Relaxed structures from a DFT study of interstitial O in a stack of amorphous SiO2 between W(110) electrodes with 1.8 more O per nm²

They can include metastable forms and reference structures, such as a clean host or a free molecule. Learned potentials proposed many of the starting structures, and made any amorphous part.

A periodic cell (O89Si42W80), relaxed in r2SCAN:
211
Lattice="10.3903 0 0 -0.9665 10.9352 0 -0.2517 0.1854 28.5245" pbc="T T T"
W 4.748 1.241 0.018
W 9.845 2.671 0.025
W 4.088 9.552 0.038
W 9.179 10.779 0.012
W 1.883 4.69 0.063
W 6.99 6.127 0.068
W 1.552 7.518 0.055
W 9.434 8.042 0.066
W 8.638 1.662 2.126
W 7.925 9.843 2.149
W 3.54 0.327 2.184
W 0.915 0.965 2.197
W 5.98 2.385 2.198
W 3.336 3.045 2.196
W 0.659 3.687 2.201
W 8.41 4.39 2.196
W 5.716 5.094 2.188
W 3.087 5.781 2.201
W 0.432 6.424 2.214
W 8.166 7.106 2.18
W 5.493 7.831 2.204
W 2.843 8.524 2.204
W 0.195 9.176 2.225
W 5.251 10.565 2.206
W 7.491 0.589 4.314
W 4.734 1.344 4.431
W 2.124 2.008 4.44
W 7.185 3.417 4.402
W 1.871 4.748 4.447
W 9.61 5.441 4.422
W 6.944 6.104 4.443
W 4.276 6.809 4.431
W 9.37 8.165 4.433
W 6.71 8.837 4.433
W 9.137 10.901 4.444
W 9.855 2.693 4.454
W 4.515 4.069 4.457
W 1.638 7.477 4.452
W 4.03 9.552 4.455
W 1.386 10.212 4.455
O 7.088 1.105 6.176
W 3.57 0.299 6.729
W 0.942 0.987 6.729
W 3.301 3.063 6.727
W 0.675 3.741 6.651
W 8.386 4.412 6.698
W 5.722 5.108 6.687
W 3.044 5.783 6.726
W 0.411 6.445 6.691
W 8.161 7.163 6.659
W 5.463 7.809 6.665
W 2.809 8.484 6.695
W 0.204 9.153 6.7
W 7.981 9.862 6.688
W 8.822 1.773 6.783
W 5.15 10.446 6.782
W 5.866 2.469 6.878
W 9.631 5.419 8.793
W 6.949 6.159 8.845
W 4.248 6.857 8.761
W 6.712 8.828 8.827
W 2.02 2.015 8.851
W 7.204 3.447 8.878
W 1.858 4.744 8.9
W 9.371 8.162 8.913
W 1.45 10.125 8.877
W 9.136 10.786 8.893
W 9.809 2.741 8.978
W 4.092 9.479 8.983
W 4.762 1.319 9.059
W 4.449 4.098 9.076
W 7.407 0.614 9.168
W 1.623 7.489 9.205
O 2.999 0.691 10.057
O 6.215 4.646 10.35
O 0.437 1.49 10.37
O 8.227 2.47 10.499
O 4.512 2.69 10.712
O 3.119 4.765 10.682
Si 7.587 7.798 10.952
Si 6.045 9.879 10.976
O 1.434 7.38 11.144
O 9.235 7.555 11.285
O 4.411 9.652 11.445
Si 6.936 5.583 11.546
Si 3.444 3.494 11.664
Si 0.753 1.884 11.947
Si 8.409 3.05 12.045
O 6.932 8.902 12.039
O 2.126 2.685 12.066
O 8.139 4.641 12.105
Si 0.215 7.562 12.185
O 9.933 2.8 12.478
O 5.841 5.868 12.69
O 0.828 0.593 12.87
O 0.17 9.004 12.872
Si 3.846 10.104 12.909
O 2.295 10.495 12.905
O 7.397 2.343 13.057
O 4.076 3.971 13.065
O 5.615 0.504 13.28
Si 0.789 10.352 13.444
O 0.286 6.517 13.458
Si 4.851 5.199 13.764
O 4.18 8.947 13.973
Si 6.759 1.274 14.075
O 3.863 6.333 14.304
O 7.882 0.228 14.595
Si 3.594 7.792 14.917
O 1.994 7.9 14.946
O 5.663 4.652 15.018
Si 0.671 6.965 14.986
O 0.691 10.364 15.053
O 6.076 2.038 15.324
O -0.446 7.954 15.597
Si 6.052 3.49 16.037
O 0.923 5.778 16.041
Si -0.162 9.468 16.106
Si 7.503 11.031 16.098
O 8.767 10.087 16.237
O 4.203 8.015 16.388
O 7.573 3.859 16.457
O 8.891 1.558 16.571
O -0.154 3.645 16.912
O 6.371 10.423 17.049
Si 8.776 3.031 17.151
O 4.984 3.438 17.248
Si 0.918 4.775 17.304
O 2.428 4.218 17.461
O 0.632 9.47 17.504
O 5.078 0.325 18.04
Si 4.16 7.855 17.992
Si 3.674 3.515 18.21
O 4.816 6.416 18.303
Si 5.488 10.464 18.367
O 2.629 8.04 18.523
O 3.202 2.037 18.659
O 8.365 2.963 18.696
O 0.414 5.391 18.728
O 5.1 8.94 18.742
Si 1.442 9.118 18.846
Si 4.024 0.764 19.199
O 2.06 10.472 19.484
O 7.19 0.267 19.615
O 4.141 4.299 19.558
O 6.711 4.957 19.557
Si 5.195 5.532 19.606
Si 7.775 3.789 19.943
O 0.402 8.544 19.934
Si 0.178 5.003 20.294
O 4.908 1.135 20.511
O 9.074 4.462 20.618
O 1.322 3.927 20.726
Si 6.502 1.156 20.803
O 7.038 2.685 20.861
O 4.968 6.464 20.891
O 0.336 6.29 21.23
Si 0.25 7.88 21.399
O 4.086 8.76 21.972
Si 5.084 7.48 22.133
O 9.229 8.309 22.058
O 6.849 0.489 22.23
Si 1.954 3.643 22.194
O 2.87 2.309 22.285
O 6.635 7.882 22.302
O 1.485 8.276 22.347
O 2.365 10.712 22.547
O 2.87 4.884 22.652
O 9.257 1.475 22.817
Si 2.741 9.171 22.796
Si 7.963 8.419 23.05
O 0.69 3.428 23.198
Si 8.057 0.479 23.294
Si 2.822 1.076 23.347
O 4.57 6.718 23.451
O 7.697 9.944 23.473
O 1.252 0.94 23.798
Si 0.069 2.049 23.765
Si 3.764 5.399 23.885
O 4.884 4.319 24.333
O 8.283 7.607 24.414
O 2.979 8.92 24.372
O 7.529 1.006 24.744
O 3.748 1.258 24.667
O 7.362 3.617 24.908
O 2.798 5.733 25.116
O 9.728 2.373 25.185
Si 6.075 4.459 25.408
Si 8.135 2.32 25.468
O 6.547 6.008 25.556
Si 7.911 6.861 25.785
Si 2.556 8.88 25.911
Si 3.38 1.041 26.272
O 9.117 5.942 26.345
O 1.57 7.618 26.287
O 1.808 10.306 26.279
O 1.933 1.872 26.404
Si 2.214 6.014 26.604
O 5.575 3.893 26.84
O 3.898 8.595 26.814
O 7.951 2.333 27.109
O 7.564 7.887 27.056
O 7.315 10.598 27.333
W 9.416 5.531 28.24
W 1.807 2.195 28.279
W 7.102 0.836 28.474
W 6.899 3.606 28.52
W 4.278 4.355 28.477
W 4.094 7.005 28.487
W 6.469 9.099 28.48
W 1.127 10.388 28.513

A periodic cell (O89Si42W80), relaxed in r2SCAN:
211
Lattice="10.3903 0 0 -0.9665 10.9352 0 -0.2517 0.1854 28.5245" pbc="T T T"
W 4.752 1.228 0.014
W 9.842 2.644 0.03
W 4.106 9.545 0.039
W 9.188 10.766 0.011
W 1.892 4.679 0.066
W 7.008 6.121 0.068
W 1.567 7.507 0.062
W 9.45 8.029 0.06
W 8.645 1.661 2.141
W 7.944 9.82 2.137
W 3.544 0.323 2.183
W 0.921 0.956 2.197
W 5.981 2.391 2.166
W 3.337 3.032 2.204
W 0.666 3.679 2.207
W 8.427 4.39 2.181
W 5.719 5.091 2.189
W 3.091 5.774 2.204
W 0.441 6.417 2.22
W 8.181 7.098 2.177
W 5.5 7.822 2.202
W 2.856 8.524 2.206
W 0.211 9.17 2.227
W 5.263 10.562 2.226
W 7.554 0.498 4.306
W 4.729 1.337 4.446
W 7.206 3.452 4.39
W 9.612 5.434 4.425
W 6.95 6.107 4.447
W 4.278 6.81 4.435
W 9.383 8.161 4.444
W 6.732 8.806 4.422
W 9.16 10.881 4.439
W 2.115 2.008 4.455
W 9.842 2.682 4.466
W 4.483 4.102 4.462
W 1.868 4.741 4.456
W 1.649 7.477 4.456
W 4.043 9.554 4.468
W 1.402 10.218 4.463
O 6.52 1.805 5.329
W 0.886 0.987 6.727
W 0.646 3.731 6.663
W 8.38 4.403 6.722
W 5.729 5.101 6.683
W 3.044 5.786 6.737
W 0.416 6.44 6.697
W 8.166 7.159 6.663
W 5.478 7.842 6.655
W 2.828 8.504 6.685
W 0.214 9.155 6.711
W 7.934 9.909 6.68
W 3.568 0.294 6.756
W 8.673 1.698 6.78
W 3.302 3.049 6.753
W 5.246 10.514 6.783
W 5.849 2.42 7.063
W 1.976 2.019 8.843
W 9.634 5.414 8.796
W 6.928 6.159 8.845
W 4.263 6.87 8.751
W 6.733 8.812 8.829
W 9.784 2.697 8.94
W 7.193 3.476 8.943
W 1.856 4.749 8.916
W 9.377 8.168 8.898
W 4.109 9.509 8.95
W 1.465 10.142 8.893
W 9.137 10.79 8.896
W 7.399 0.626 9.106
W 4.461 4.146 9.121
W 4.757 1.291 9.152
W 1.639 7.5 9.207
O 2.924 0.724 10.084
O 0.398 1.486 10.38
O 6.211 4.674 10.41
O 8.241 2.511 10.516
O 4.495 2.692 10.74
O 3.083 4.752 10.702
Si 7.588 7.8 10.974
Si 6.071 9.903 10.964
O 1.445 7.388 11.14
O 9.246 7.552 11.27
O 4.429 9.661 11.425
Si 6.937 5.612 11.602
Si 3.418 3.489 11.689
Si 0.73 1.874 11.956
O 6.957 8.933 12.043
O 2.098 2.683 12.082
Si 8.403 3.066 12.071
O 8.143 4.659 12.145
Si 0.22 7.558 12.179
O 9.918 2.784 12.516
O 5.827 5.878 12.736
O 0.831 0.576 12.864
O 0.169 8.996 12.871
Si 3.859 10.084 12.896
O 2.305 10.47 12.898
O 7.369 2.355 13.06
O 4.055 3.97 13.084
O 5.618 0.481 13.295
Si 0.797 10.341 13.44
O 0.296 6.512 13.451
Si 4.835 5.189 13.793
O 4.191 8.91 13.944
Si 6.759 1.268 14.078
O 3.843 6.309 14.35
O 7.902 0.242 14.592
Si 3.592 7.788 14.92
O 1.992 7.91 14.942
O 5.651 4.628 15.037
Si 0.676 6.963 14.981
O 0.693 10.361 15.05
O 6.073 2.017 15.336
O -0.445 7.949 15.591
O 0.934 5.781 16.04
Si 6.052 3.468 16.05
Si -0.159 9.463 16.102
Si 7.51 11.028 16.099
O 8.769 10.078 16.239
O 4.199 8.037 16.388
O 7.574 3.84 16.462
O 8.901 1.546 16.595
O -0.149 3.644 16.895
O 6.365 10.418 17.036
Si 8.786 3.026 17.155
O 4.989 3.418 17.267
Si 0.922 4.771 17.298
O 2.432 4.212 17.459
O 0.637 9.462 17.499
O 5.076 0.327 18.036
Si 4.163 7.86 17.991
Si 3.673 3.511 18.218
O 4.821 6.419 18.294
Si 5.488 10.466 18.358
O 2.632 8.036 18.527
O 3.197 2.036 18.673
O 8.391 2.977 18.705
O 0.412 5.38 18.723
O 5.101 8.945 18.743
Si 1.444 9.115 18.843
Si 4.025 0.761 19.2
O 2.062 10.468 19.482
O 7.195 0.275 19.6
O 4.137 4.307 19.558
O 6.711 4.956 19.552
Si 5.196 5.536 19.6
Si 7.78 3.796 19.945
O 0.402 8.544 19.932
Si 0.18 4.999 20.292
O 4.915 1.129 20.51
O 9.072 4.477 20.629
O 1.318 3.917 20.724
Si 6.51 1.155 20.795
O 7.042 2.686 20.856
O 4.972 6.469 20.884
O 0.358 6.287 21.223
Si 0.256 7.876 21.395
O 4.09 8.757 21.975
Si 5.087 7.476 22.133
O 9.232 8.292 22.053
O 6.861 0.482 22.218
Si 1.954 3.637 22.191
O 2.871 2.304 22.283
O 6.638 7.876 22.306
O 1.486 8.278 22.347
O 2.372 10.708 22.549
O 2.87 4.878 22.648
O 9.262 1.472 22.813
Si 2.745 9.168 22.798
Si 7.97 8.41 23.049
O 0.692 3.424 23.199
Si 8.065 0.471 23.286
Si 2.824 1.073 23.345
O 4.571 6.709 23.446
O 7.71 9.938 23.465
O 1.254 0.934 23.796
Si 0.072 2.044 23.764
Si 3.765 5.392 23.881
O 4.884 4.311 24.331
O 8.292 7.601 24.415
O 2.98 8.912 24.375
O 7.535 0.993 24.737
O 3.747 1.256 24.667
O 7.361 3.601 24.907
O 2.801 5.727 25.114
O 9.73 2.364 25.184
Si 6.077 4.449 25.404
Si 8.138 2.306 25.465
O 6.555 5.997 25.545
Si 7.92 6.848 25.781
Si 2.557 8.872 25.914
Si 3.379 1.036 26.271
O 9.123 5.929 26.345
O 1.574 7.608 26.291
O 1.807 10.298 26.278
O 1.93 1.865 26.407
Si 2.206 6 26.599
O 5.577 3.888 26.838
O 3.899 8.589 26.819
O 7.954 2.319 27.107
O 7.571 7.873 27.053
O 7.322 10.591 27.328
W 9.422 5.517 28.244
W 1.807 2.179 28.284
W 7.107 0.822 28.47
W 6.903 3.601 28.51
W 4.281 4.354 28.475
W 4.104 6.996 28.496
W 6.482 9.089 28.477
W 1.133 10.374 28.507
